Relaxed structures from a DFT study of these cases:
- HfCl4 adsorbed on a full inhibitor layer of ethanol (bound by EtOH → C2H5O* + ½ H2; 5.9 per nm²) on bare Mo(110)
- the reaction HfCl4 → HfCl3* + Cl* at a full inhibitor layer of ethanol (bound by EtOH → C2H5O* + ½ H2; 5.9 per nm²) on bare Mo(110)
- the reaction [C2H5O]* + HfCl4 → Cl* + [C2H5O]HfCl3 at a full inhibitor layer of ethanol (bound by EtOH → C2H5O* + ½ H2; 5.9 per nm²) on bare Mo(110)
- HfCl4 adsorbed on a full inhibitor layer of ethanol (bound by EtOH → C2H5O* + ½ H2; 5.9 per nm²), less one molecule per cell, on bare Mo(110)
- the reaction [C2H5O]* + HfCl4 → Cl* + [C2H5O]HfCl3 at a full inhibitor layer of ethanol (bound by EtOH → C2H5O* + ½ H2; 5.9 per nm²), less one molecule per cell, on bare Mo(110)
- the reaction HfCl4 → HfCl3* + Cl* at a full inhibitor layer of ethanol (bound by EtOH → C2H5O* + ½ H2; 5.9 per nm²), less one molecule per cell, on bare Mo(110)

They can include metastable forms and reference structures, such as a clean host or a free molecule. Learned potentials proposed many of the starting structures, and made any amorphous part.

A slab (C18Cl4H45HfMo88O9), relaxed in r2SCAN+rVV10 with the first 44 atoms held:
165
Lattice="12.9631 0 0 -6.1003 11.8623 0 0 0 30" pbc="T T F"
Mo 6.482 0 6
Mo 9.15 0.539 6
Mo 11.819 1.078 6
Mo 1.525 1.618 6
Mo 4.194 2.157 6
Mo 6.863 2.696 6
Mo 9.532 3.235 6
Mo -0.762 3.774 6
Mo 1.906 4.314 6
Mo 4.575 4.853 6
Mo 7.244 5.392 6
Mo -3.05 5.931 6
Mo -0.381 6.47 6
Mo 2.288 7.01 6
Mo 4.957 7.549 6
Mo 7.625 8.088 6
Mo -2.669 8.627 6
Mo 0 9.166 6
Mo 2.669 9.706 6
Mo 5.338 10.245 6
Mo -4.957 10.784 6
Mo -2.288 11.323 6
Mo 0 0 8.223
Mo 2.669 0.539 8.223
Mo 5.338 1.078 8.223
Mo 8.007 1.618 8.223
Mo 10.676 2.157 8.223
Mo 0.381 2.696 8.223
Mo 3.05 3.235 8.223
Mo 5.719 3.774 8.223
Mo 8.388 4.314 8.223
Mo -1.906 4.853 8.223
Mo 0.763 5.392 8.223
Mo 3.431 5.931 8.223
Mo 6.1 6.47 8.223
Mo 8.769 7.01 8.223
Mo -1.525 7.549 8.223
Mo 1.144 8.088 8.223
Mo 3.813 8.627 8.223
Mo 6.482 9.166 8.223
Mo -3.813 9.706 8.223
Mo -1.144 10.245 8.223
Mo 1.525 10.784 8.223
Mo 4.194 11.323 8.223
Mo 4.184 2.163 10.45
Mo 4.581 4.873 10.446
Mo 7.257 5.402 10.429
Mo -0.367 6.488 10.449
Mo -2.675 8.639 10.411
Mo 2.679 9.729 10.436
Mo -4.973 10.768 10.444
Mo 6.49 0 10.467
Mo 9.154 0.531 10.482
Mo 11.824 1.066 10.469
Mo 1.529 1.603 10.451
Mo 6.873 2.698 10.455
Mo 9.537 3.215 10.455
Mo -0.734 3.79 10.453
Mo 1.9 4.309 10.458
Mo 9.908 5.936 10.464
Mo 2.28 7.002 10.492
Mo 4.946 7.561 10.462
Mo 7.613 8.084 10.496
Mo 0.015 9.172 10.478
Mo 5.33 10.251 10.483
Mo -2.271 11.331 10.479
Mo 5.756 3.759 12.523
Mo -1.898 4.882 12.48
Mo -0.004 0.129 12.649
Mo 2.554 0.462 12.587
Mo 7.967 1.653 12.6
Mo 10.634 2.285 12.598
Mo 0.284 2.713 12.645
Mo 3.148 3.233 12.581
Mo 3.429 5.819 12.593
Mo 8.901 7.026 12.595
Mo -1.501 7.532 12.626
Mo 1.206 8.118 12.572
Mo 3.856 8.605 12.649
Mo 6.569 9.152 12.597
Mo -3.755 9.757 12.639
Mo -1.215 10.184 12.588
Mo 5.414 1.117 12.738
Mo 8.299 4.377 12.74
Mo 6.157 6.387 12.714
Mo 1.569 10.843 12.664
Mo 4.159 11.201 12.687
Mo 0.825 5.352 12.807
O 4.512 6.957 14.039
O 3.542 1.605 14.052
O 9.02 2.728 14.108
O 0.054 7.108 14.098
O -0.158 11.303 14.079
O 7.815 6.037 14.168
O 7.948 9.146 14.274
O 5.611 11.426 14.282
O 0.561 3.951 14.401
H -1.318 3.521 15.137
H -4.899 11.004 15.142
H 11.282 1.338 15.24
C 3.097 1.598 15.418
H 2.003 1.663 15.393
C -0.403 4.053 15.442
H -2.945 6.898 15.414
C 11.688 0.342 15.47
H 6.823 1.922 15.461
C 8.886 2.489 15.515
C 4.53 6.715 15.456
C -0.056 7.501 15.474
H -0.272 8.573 15.487
C -4.933 9.948 15.451
C -0.265 11.249 15.512
H -0.679 5.104 15.571
C 7.99 6.256 15.573
H -2.824 9.661 15.613
H 9.236 1.472 15.706
H 7.065 3.631 15.743
H 3.363 3.702 15.735
H 9.839 5.164 15.682
H 5.327 5.992 15.657
H 3.587 6.237 15.728
H 1.479 10.008 15.739
H -0.242 0.502 15.8
H 7.601 7.252 15.8
H 2.038 7.739 15.8
H -1.016 10.498 15.77
H 5.464 0.354 15.861
H 3.368 0.633 15.86
H -0.918 6.989 15.911
H 5.686 8.463 15.881
H 3.947 8.722 15.946
H 1.779 11.733 15.92
C 7.46 2.641 15.98
H 9.551 3.179 16.045
C 9.442 6.143 15.956
H 7.121 9.802 16.044
H 7.383 5.519 16.113
C 1.068 10.937 16.141
H 4.771 2.728 16.183
C 3.68 2.757 16.186
H 1.429 6.119 16.171
C 1.204 7.186 16.233
C 4.742 8.012 16.189
H 3.817 11.219 16.183
C -3.701 9.623 16.266
C 4.791 11.528 16.565
H 0.352 2.432 16.653
C 0.115 3.492 16.749
H -3.754 8.633 16.714
H 5.302 10.639 16.937
H 9.574 6.29 17.031
H 7.394 2.476 17.059
H 1.017 4.016 17.071
H -3.581 10.355 17.07
H 3.334 2.729 17.222
H 0.968 10.845 17.226
H 1.1 7.467 17.284
H 4.759 7.853 17.27
H 10.741 0.35 17.404
H -0.644 3.604 17.528
Cl 5.176 4.873 18.483
Cl 7.502 7.78 18.943
Cl 8.851 4.233 19.113
Hf 7.056 5.611 19.607
Cl 6.657 5.569 21.877

A slab (C18Cl4H45HfMo88O9), relaxed in r2SCAN+rVV10 with the first 44 atoms held:
165
Lattice="12.9631 0 0 -6.1003 11.8623 0 0 0 30" pbc="T T F"
Mo 6.482 0 6
Mo 9.15 0.539 6
Mo 11.819 1.078 6
Mo 1.525 1.618 6
Mo 4.194 2.157 6
Mo 6.863 2.696 6
Mo 9.532 3.235 6
Mo -0.762 3.774 6
Mo 1.906 4.314 6
Mo 4.575 4.853 6
Mo 7.244 5.392 6
Mo -3.05 5.931 6
Mo -0.381 6.47 6
Mo 2.288 7.01 6
Mo 4.957 7.549 6
Mo 7.625 8.088 6
Mo -2.669 8.627 6
Mo 0 9.166 6
Mo 2.669 9.706 6
Mo 5.338 10.245 6
Mo -4.957 10.784 6
Mo -2.288 11.323 6
Mo 0 0 8.223
Mo 2.669 0.539 8.223
Mo 5.338 1.078 8.223
Mo 8.007 1.618 8.223
Mo 10.676 2.157 8.223
Mo 0.381 2.696 8.223
Mo 3.05 3.235 8.223
Mo 5.719 3.774 8.223
Mo 8.388 4.314 8.223
Mo -1.906 4.853 8.223
Mo 0.763 5.392 8.223
Mo 3.431 5.931 8.223
Mo 6.1 6.47 8.223
Mo 8.769 7.01 8.223
Mo -1.525 7.549 8.223
Mo 1.144 8.088 8.223
Mo 3.813 8.627 8.223
Mo 6.482 9.166 8.223
Mo -3.813 9.706 8.223
Mo -1.144 10.245 8.223
Mo 1.525 10.784 8.223
Mo 4.194 11.323 8.223
Mo 1.537 1.607 10.449
Mo 4.191 2.165 10.449
Mo 6.873 2.699 10.447
Mo 9.537 3.229 10.449
Mo 4.582 4.877 10.443
Mo 7.262 5.405 10.429
Mo -2.68 8.635 10.41
Mo 2.679 9.717 10.428
Mo -4.966 10.764 10.431
Mo 9.172 0.543 10.492
Mo 11.837 1.075 10.468
Mo -0.742 3.789 10.462
Mo 1.902 4.308 10.45
Mo 9.909 5.936 10.466
Mo -0.37 6.492 10.455
Mo 2.279 7.006 10.496
Mo 4.949 7.563 10.471
Mo 7.612 8.079 10.492
Mo 0.01 9.169 10.476
Mo 5.325 10.248 10.473
Mo -2.272 11.335 10.48
Mo 0.389 11.857 10.458
Mo 5.762 3.767 12.514
Mo -1.894 4.844 12.488
Mo -0.013 0.125 12.604
Mo 2.538 0.478 12.585
Mo 7.958 1.654 12.57
Mo 0.361 2.806 12.632
Mo 3.162 3.236 12.587
Mo 3.429 5.827 12.594
Mo 8.878 7.025 12.602
Mo -1.504 7.538 12.625
Mo 1.2 8.134 12.571
Mo 6.552 9.184 12.607
Mo -3.772 9.757 12.623
Mo -1.23 10.18 12.588
Mo 4.092 11.2 12.647
Mo 5.409 1.11 12.747
Mo 10.725 2.242 12.717
Mo 8.337 4.344 12.709
Mo 6.136 6.384 12.721
Mo 3.882 8.625 12.669
Mo 1.536 10.842 12.656
Mo 0.845 5.375 12.833
O 11.296 0.542 14.052
O 3.549 1.6 14.057
O 9.025 2.676 14.107
O 4.508 6.912 14.086
O 0.052 7.108 14.092
O -0.167 11.29 14.085
O 7.802 6.007 14.152
O 7.966 9.06 14.25
O 0.614 3.985 14.447
H -1.251 3.455 15.153
H -5.034 10.838 15.277
C 11.648 0.527 15.448
H 2.017 1.635 15.406
C 3.111 1.578 15.424
H 6.802 1.979 15.429
H -2.895 6.602 15.362
H -0.222 0.553 15.511
C 8.902 2.365 15.498
C -0.374 4.045 15.466
C 4.458 6.508 15.466
C -0.075 7.5 15.468
H -0.302 8.57 15.474
C -4.912 9.764 15.487
H -2.782 9.77 15.473
C -0.244 11.241 15.52
H 9.185 1.317 15.62
H -0.726 5.077 15.574
H 5.197 5.711 15.604
H 3.475 6.066 15.645
C 7.984 6.217 15.555
H 5.275 10.281 15.562
H 9.694 4.922 15.731
H 1.477 9.961 15.72
H 3.353 3.679 15.755
H 7.703 7.249 15.772
H 2.021 7.731 15.786
H -1.001 10.504 15.798
H 5.512 0.353 15.875
H 3.392 0.612 15.857
H 11.282 1.448 15.906
H 7.194 3.627 15.88
H -0.936 6.981 15.898
H 1.819 11.678 15.879
C 7.502 2.588 16.006
C 9.414 5.953 15.95
H 9.622 2.976 16.054
H 7.29 5.559 16.093
H 7.226 9.446 16.134
C 1.095 10.902 16.123
C 4.991 11.168 16.128
C 3.688 2.737 16.196
H 4.78 2.721 16.18
H 1.397 6.131 16.216
C 1.181 7.201 16.238
H 5.713 8.079 16.221
H 3.991 8.474 16.195
C -3.587 9.535 16.176
H 3.901 11.195 16.168
C 4.712 7.676 16.381
H -3.466 8.501 16.498
H 0.459 2.492 16.718
C 0.154 3.537 16.792
H 9.572 6.145 17.014
H 7.435 2.323 17.065
H 1.017 4.119 17.121
H -3.502 10.182 17.055
H 5.381 11.084 17.147
H 3.355 2.698 17.236
H 1.015 10.821 17.211
H 1.078 7.521 17.278
H 4.628 7.364 17.425
H -0.625 3.614 17.557
Cl 5.445 4.624 18.577
Cl 7.715 7.606 18.915
Cl 9.141 4.071 19.118
Hf 7.338 5.436 19.627
Cl 7.004 5.435 21.908

A slab (C18H45Mo88O9), relaxed in r2SCAN+rVV10 with the first 44 atoms held:
160
Lattice="12.9631 0 0 -6.1003 11.8623 0 0 0 25" pbc="T T F"
Mo 6.482 0 6
Mo 9.15 0.539 6
Mo 11.819 1.078 6
Mo 1.525 1.618 6
Mo 4.194 2.157 6
Mo 6.863 2.696 6
Mo 9.532 3.235 6
Mo -0.762 3.774 6
Mo 1.906 4.314 6
Mo 4.575 4.853 6
Mo 7.244 5.392 6
Mo -3.05 5.931 6
Mo -0.381 6.47 6
Mo 2.288 7.01 6
Mo 4.957 7.549 6
Mo 7.625 8.088 6
Mo -2.669 8.627 6
Mo 0 9.166 6
Mo 2.669 9.706 6
Mo 5.338 10.245 6
Mo -4.957 10.784 6
Mo -2.288 11.323 6
Mo 0 0 8.223
Mo 2.669 0.539 8.223
Mo 5.338 1.078 8.223
Mo 8.007 1.618 8.223
Mo 10.676 2.157 8.223
Mo 0.381 2.696 8.223
Mo 3.05 3.235 8.223
Mo 5.719 3.774 8.223
Mo 8.388 4.314 8.223
Mo -1.906 4.853 8.223
Mo 0.763 5.392 8.223
Mo 3.431 5.931 8.223
Mo 6.1 6.47 8.223
Mo 8.769 7.01 8.223
Mo -1.525 7.549 8.223
Mo 1.144 8.088 8.223
Mo 3.813 8.627 8.223
Mo 6.482 9.166 8.223
Mo -3.813 9.706 8.223
Mo -1.144 10.245 8.223
Mo 1.525 10.784 8.223
Mo 4.194 11.323 8.223
Mo 4.192 2.165 10.449
Mo 6.873 2.697 10.445
Mo 9.541 3.226 10.445
Mo 4.579 4.876 10.44
Mo 7.268 5.405 10.445
Mo -2.686 8.628 10.418
Mo 2.679 9.713 10.428
Mo -4.963 10.768 10.427
Mo 9.175 0.542 10.493
Mo 11.838 1.074 10.468
Mo 1.537 1.608 10.45
Mo -0.745 3.786 10.463
Mo 1.897 4.308 10.452
Mo 9.909 5.933 10.465
Mo -0.376 6.491 10.459
Mo 2.272 7.004 10.494
Mo 4.945 7.558 10.466
Mo 7.61 8.069 10.493
Mo 0.007 9.167 10.474
Mo 5.327 10.245 10.468
Mo -2.266 11.343 10.472
Mo 0.392 11.859 10.457
Mo 5.751 3.758 12.515
Mo -1.918 4.849 12.494
Mo 0.001 0.109 12.602
Mo 2.546 0.489 12.589
Mo 7.958 1.658 12.568
Mo 0.353 2.803 12.633
Mo 3.158 3.234 12.588
Mo 3.419 5.828 12.589
Mo -1.522 7.538 12.635
Mo 1.197 8.138 12.57
Mo 6.543 9.162 12.585
Mo -3.755 9.765 12.588
Mo -1.219 10.187 12.581
Mo 4.101 11.192 12.638
Mo 5.409 1.115 12.749
Mo 10.723 2.237 12.718
Mo 8.341 4.353 12.704
Mo 6.099 6.378 12.729
Mo 8.861 7.061 12.685
Mo 3.888 8.613 12.665
Mo 1.543 10.836 12.655
Mo 0.824 5.371 12.828
O 11.313 0.513 14.052
O 3.557 1.603 14.069
O 9.043 2.625 14.127
O 7.761 5.964 14.149
O 4.472 6.899 14.109
O 0.052 7.109 14.089
O -0.16 11.296 14.085
O 8.063 8.88 14.16
O 0.601 3.974 14.452
H -1.25 3.39 15.151
H -4.923 10.582 15.294
H -0.142 0.444 15.446
C 11.724 0.433 15.428
H 2.048 1.635 15.44
C 3.142 1.588 15.439
H 9.203 1.112 15.48
H 6.844 1.954 15.455
C 8.967 2.18 15.482
C -0.386 3.997 15.469
C 4.338 6.473 15.472
C -0.154 7.469 15.46
H -0.378 8.539 15.481
H -2.694 9.375 15.459
C -4.821 9.5 15.45
H 5.352 10.181 15.481
C -0.259 11.216 15.514
H -0.766 5.018 15.593
H 5.031 5.64 15.629
C 7.844 6.045 15.57
H 3.328 6.075 15.595
H -2.996 6.299 15.63
H 3.356 3.695 15.747
H 9.449 4.628 15.73
H 1.407 9.861 15.654
H -1.046 6.945 15.821
H -1.067 10.522 15.762
H 5.554 0.339 15.892
H 3.439 0.63 15.88
H 11.388 1.337 15.941
H 7.61 7.072 15.861
H 1.913 7.7 15.937
H 7.067 5.395 15.985
H 7.289 9.163 16.049
H 1.81 11.541 15.975
C 7.607 2.415 16.088
H 9.743 2.697 16.06
H 4.812 2.766 16.139
C 9.212 5.639 16.059
C 1.048 10.778 16.128
C 5.085 11.051 16.084
C 3.72 2.764 16.19
H 7.377 3.477 16.152
H 3.925 8.444 16.225
C -3.518 9.205 16.158
H 3.995 11.077 16.153
H 1.274 6.081 16.255
C 1.049 7.147 16.304
H 5.621 7.971 16.333
C 4.597 7.608 16.43
H -3.46 8.176 16.509
H 0.483 2.444 16.695
C 0.158 3.481 16.787
H -3.403 9.872 17.017
H 7.559 1.982 17.091
H 1.012 4.074 17.119
H 5.5 10.936 17.089
H 3.414 2.729 17.239
H 9.261 5.682 17.151
H 0.929 10.606 17.201
H 0.868 7.425 17.346
H 4.441 7.276 17.459
H -0.617 3.531 17.557

A slab (C18H45Mo88O9), relaxed in r2SCAN+rVV10 with the first 44 atoms held:
160
Lattice="12.9631 0 0 -6.1003 11.8623 0 0 0 25" pbc="T T F"
Mo 6.482 0 6
Mo 9.15 0.539 6
Mo 11.819 1.078 6
Mo 1.525 1.618 6
Mo 4.194 2.157 6
Mo 6.863 2.696 6
Mo 9.532 3.235 6
Mo -0.762 3.774 6
Mo 1.906 4.314 6
Mo 4.575 4.853 6
Mo 7.244 5.392 6
Mo -3.05 5.931 6
Mo -0.381 6.47 6
Mo 2.288 7.01 6
Mo 4.957 7.549 6
Mo 7.625 8.088 6
Mo -2.669 8.627 6
Mo 0 9.166 6
Mo 2.669 9.706 6
Mo 5.338 10.245 6
Mo -4.957 10.784 6
Mo -2.288 11.323 6
Mo 0 0 8.223
Mo 2.669 0.539 8.223
Mo 5.338 1.078 8.223
Mo 8.007 1.618 8.223
Mo 10.676 2.157 8.223
Mo 0.381 2.696 8.223
Mo 3.05 3.235 8.223
Mo 5.719 3.774 8.223
Mo 8.388 4.314 8.223
Mo -1.906 4.853 8.223
Mo 0.763 5.392 8.223
Mo 3.431 5.931 8.223
Mo 6.1 6.47 8.223
Mo 8.769 7.01 8.223
Mo -1.525 7.549 8.223
Mo 1.144 8.088 8.223
Mo 3.813 8.627 8.223
Mo 6.482 9.166 8.223
Mo -3.813 9.706 8.223
Mo -1.144 10.245 8.223
Mo 1.525 10.784 8.223
Mo 4.194 11.323 8.223
Mo 1.533 1.6 10.446
Mo 4.185 2.168 10.445
Mo 9.544 3.216 10.444
Mo 9.892 5.932 10.446
Mo -2.683 8.622 10.427
Mo 2.681 9.727 10.42
Mo -4.973 10.772 10.449
Mo 9.152 0.536 10.458
Mo 11.826 1.058 10.46
Mo 6.862 2.697 10.454
Mo -0.753 3.776 10.451
Mo 1.9 4.31 10.464
Mo 4.572 4.871 10.454
Mo 7.269 5.402 10.454
Mo -0.384 6.463 10.471
Mo 2.283 7.005 10.48
Mo 4.945 7.545 10.463
Mo 7.606 8.072 10.511
Mo 0.011 9.167 10.469
Mo 5.329 10.25 10.465
Mo -2.26 11.345 10.466
Mo 0.394 11.86 10.452
Mo 5.729 3.754 12.526
Mo 2.562 0.485 12.602
Mo 7.945 1.655 12.587
Mo 10.562 2.19 12.578
Mo 0.255 2.7 12.617
Mo 3.114 3.24 12.617
Mo -1.911 4.829 12.572
Mo 3.402 5.818 12.636
Mo -1.54 7.506 12.617
Mo 1.212 8.134 12.563
Mo 3.844 8.57 12.629
Mo 6.54 9.156 12.588
Mo -3.724 9.783 12.574
Mo -1.192 10.207 12.575
Mo 1.58 10.84 12.638
Mo 4.189 11.193 12.637
Mo 0.006 0.127 12.678
Mo 5.384 1.133 12.734
Mo 8.398 4.387 12.726
Mo 0.808 5.434 12.743
Mo 6.093 6.366 12.716
Mo 8.868 7.047 12.713
O 3.603 1.586 14.079
O -0.391 4.256 14.073
O 4.464 6.995 14.083
O 0.044 7.148 14.075
O 8.131 8.78 14.08
O -0.112 11.313 14.075
O 9.025 2.623 14.161
O 7.74 5.94 14.155
O 5.682 11.204 14.277
H 11.286 1.072 15.253
H -4.928 10.431 15.257
H 9.038 1.024 15.412
H 6.762 2.097 15.378
C -0.214 7.488 15.44
C -4.777 9.359 15.394
H -2.649 9.384 15.432
C 11.425 0.006 15.483
H 2.188 1.499 15.537
C 3.277 1.498 15.47
C 8.886 2.102 15.487
H -1.632 3.542 15.516
C -0.693 4.103 15.46
C 4.361 6.92 15.51
H -0.41 8.562 15.478
H 1.407 9.747 15.511
C -0.176 11.195 15.504
C 7.764 5.968 15.58
H -3.073 6.17 15.677
H 3.424 6.411 15.748
H -1.143 6.989 15.737
H 3.596 8.92 15.715
H 3.626 0.533 15.849
H 0.473 2.357 15.783
H 3.565 3.602 15.784
H 9.325 4.518 15.821
H 5.344 8.807 15.828
H -1.026 10.554 15.755
H 4.359 11.462 15.81
H 5.722 0.322 15.92
H -0.87 5.091 15.888
H 6.972 5.297 15.931
H 5.177 6.293 15.876
H 7.509 6.981 15.902
H 7.344 8.968 15.975
H 1.92 11.357 15.988
C 7.537 2.389 16.093
H 9.692 2.507 16.114
H 1.358 3.863 16.052
C 9.109 5.543 16.112
H 1.811 7.689 16.112
C 4.414 8.306 16.106
C -3.469 9.109 16.101
C 1.108 10.636 16.071
C 3.862 2.656 16.247
C 0.397 3.366 16.188
H 0.449 0.217 16.318
H 4.951 2.622 16.258
H 7.399 3.444 16.318
H 1.164 6.052 16.263
C 0.921 7.112 16.356
H -3.341 8.068 16.39
C 6.32 11.735 16.617
H 7.414 1.818 17.018
H -3.422 9.729 17.002
H 6.399 10.709 16.976
H 0.977 10.369 17.123
H 9.137 5.621 17.202
H 4.341 8.265 17.196
H 3.5 2.635 17.279
H 0.17 3.305 17.256
H 12.083 0.497 17.45
H 0.647 7.321 17.394

A slab (C18H45Mo88O9), relaxed in r2SCAN+rVV10 with the first 44 atoms held:
160
Lattice="12.9631 0 0 -6.1003 11.8623 0 0 0 25" pbc="T T F"
Mo 6.482 0 6
Mo 9.15 0.539 6
Mo 11.819 1.078 6
Mo 1.525 1.618 6
Mo 4.194 2.157 6
Mo 6.863 2.696 6
Mo 9.532 3.235 6
Mo -0.762 3.774 6
Mo 1.906 4.314 6
Mo 4.575 4.853 6
Mo 7.244 5.392 6
Mo -3.05 5.931 6
Mo -0.381 6.47 6
Mo 2.288 7.01 6
Mo 4.957 7.549 6
Mo 7.625 8.088 6
Mo -2.669 8.627 6
Mo 0 9.166 6
Mo 2.669 9.706 6
Mo 5.338 10.245 6
Mo -4.957 10.784 6
Mo -2.288 11.323 6
Mo 0 0 8.223
Mo 2.669 0.539 8.223
Mo 5.338 1.078 8.223
Mo 8.007 1.618 8.223
Mo 10.676 2.157 8.223
Mo 0.381 2.696 8.223
Mo 3.05 3.235 8.223
Mo 5.719 3.774 8.223
Mo 8.388 4.314 8.223
Mo -1.906 4.853 8.223
Mo 0.763 5.392 8.223
Mo 3.431 5.931 8.223
Mo 6.1 6.47 8.223
Mo 8.769 7.01 8.223
Mo -1.525 7.549 8.223
Mo 1.144 8.088 8.223
Mo 3.813 8.627 8.223
Mo 6.482 9.166 8.223
Mo -3.813 9.706 8.223
Mo -1.144 10.245 8.223
Mo 1.525 10.784 8.223
Mo 4.194 11.323 8.223
Mo 4.186 2.166 10.448
Mo 9.54 3.214 10.444
Mo 4.578 4.871 10.441
Mo 7.264 5.403 10.448
Mo -2.681 8.628 10.421
Mo 2.681 9.724 10.437
Mo -4.972 10.772 10.443
Mo 6.494 -0.001 10.463
Mo 9.155 0.532 10.474
Mo 11.827 1.065 10.461
Mo 1.529 1.607 10.451
Mo 6.871 2.695 10.453
Mo -0.739 3.788 10.456
Mo 1.894 4.307 10.458
Mo 9.905 5.935 10.466
Mo -0.375 6.484 10.455
Mo 2.273 7.002 10.489
Mo 4.944 7.554 10.46
Mo 7.608 8.072 10.507
Mo 0.012 9.168 10.477
Mo 5.327 10.247 10.472
Mo -2.264 11.342 10.468
Mo 5.746 3.745 12.527
Mo -1.935 4.895 12.494
Mo 0.018 0.108 12.635
Mo 2.566 0.475 12.594
Mo 7.972 1.658 12.594
Mo 10.638 2.266 12.587
Mo 3.146 3.225 12.579
Mo 3.413 5.815 12.585
Mo -1.519 7.526 12.636
Mo 1.202 8.12 12.573
Mo 3.86 8.573 12.648
Mo 6.535 9.141 12.59
Mo -3.73 9.767 12.586
Mo -1.2 10.194 12.579
Mo 5.411 1.117 12.738
Mo 0.271 2.704 12.65
Mo 8.308 4.377 12.732
Mo 6.107 6.378 12.722
Mo 8.868 7.069 12.705
Mo 1.583 10.833 12.658
Mo 4.172 11.198 12.662
Mo 0.799 5.347 12.797
O 3.552 1.609 14.069
O 9.074 2.646 14.127
O 4.466 6.912 14.075
O 0.061 7.113 14.1
O 8.083 8.87 14.142
O -0.143 11.307 14.075
O 7.754 5.975 14.16
O 5.703 11.251 14.251
O 0.533 3.952 14.4
H -1.372 3.544 15.078
H -4.803 10.612 15.208
H 11.491 1.142 15.28
H 9.272 1.103 15.44
C 3.143 1.627 15.443
H 2.05 1.694 15.448
C -0.445 4.028 15.427
C -4.801 9.535 15.415
C 11.844 0.119 15.471
H 6.918 1.943 15.532
C 9.042 2.171 15.477
C 4.341 6.594 15.467
C -0.16 7.486 15.464
H -0.359 8.561 15.478
H -2.698 9.196 15.517
C -0.271 11.23 15.503
H -0.691 5.076 15.617
C 7.817 6.034 15.584
H 3.34 6.188 15.624
H 3.403 3.735 15.714
H 9.445 4.645 15.745
H 5.054 5.795 15.692
H -3.028 6.328 15.67
H 1.389 9.873 15.677
H -1.088 10.54 15.734
H -0.073 0.209 15.79
H -1.072 6.986 15.808
H 5.537 0.356 15.871
H 3.425 0.671 15.899
H 7.552 7.051 15.887
H 9.847 2.665 16.037
H 7.051 5.356 15.976
H 1.893 7.699 16.022
H 3.881 8.614 16.017
H 7.253 9.301 15.981
H 1.79 11.553 16
C 7.705 2.399 16.137
H 4.841 2.783 16.112
C 9.188 5.648 16.082
H 5.589 8.205 16.125
C 1.024 10.792 16.14
C 3.75 2.804 16.17
H 7.476 3.459 16.225
C -3.558 9.167 16.192
H 3.937 11.05 16.172
H 1.238 6.075 16.287
C 1.013 7.142 16.342
C 4.582 7.825 16.299
H 0.234 2.311 16.545
H -3.616 8.173 16.634
C 4.926 11.313 16.555
C 0.04 3.372 16.703
H 5.402 10.397 16.906
H -3.401 9.892 16.996
H 7.699 1.954 17.136
H 0.962 3.84 17.054
H 3.451 2.791 17.222
H 9.225 5.679 17.175
H 0.887 10.623 17.212
H 10.906 0.125 17.408
H 0.794 7.403 17.381
H 4.463 7.607 17.364
H -0.717 3.47 17.487
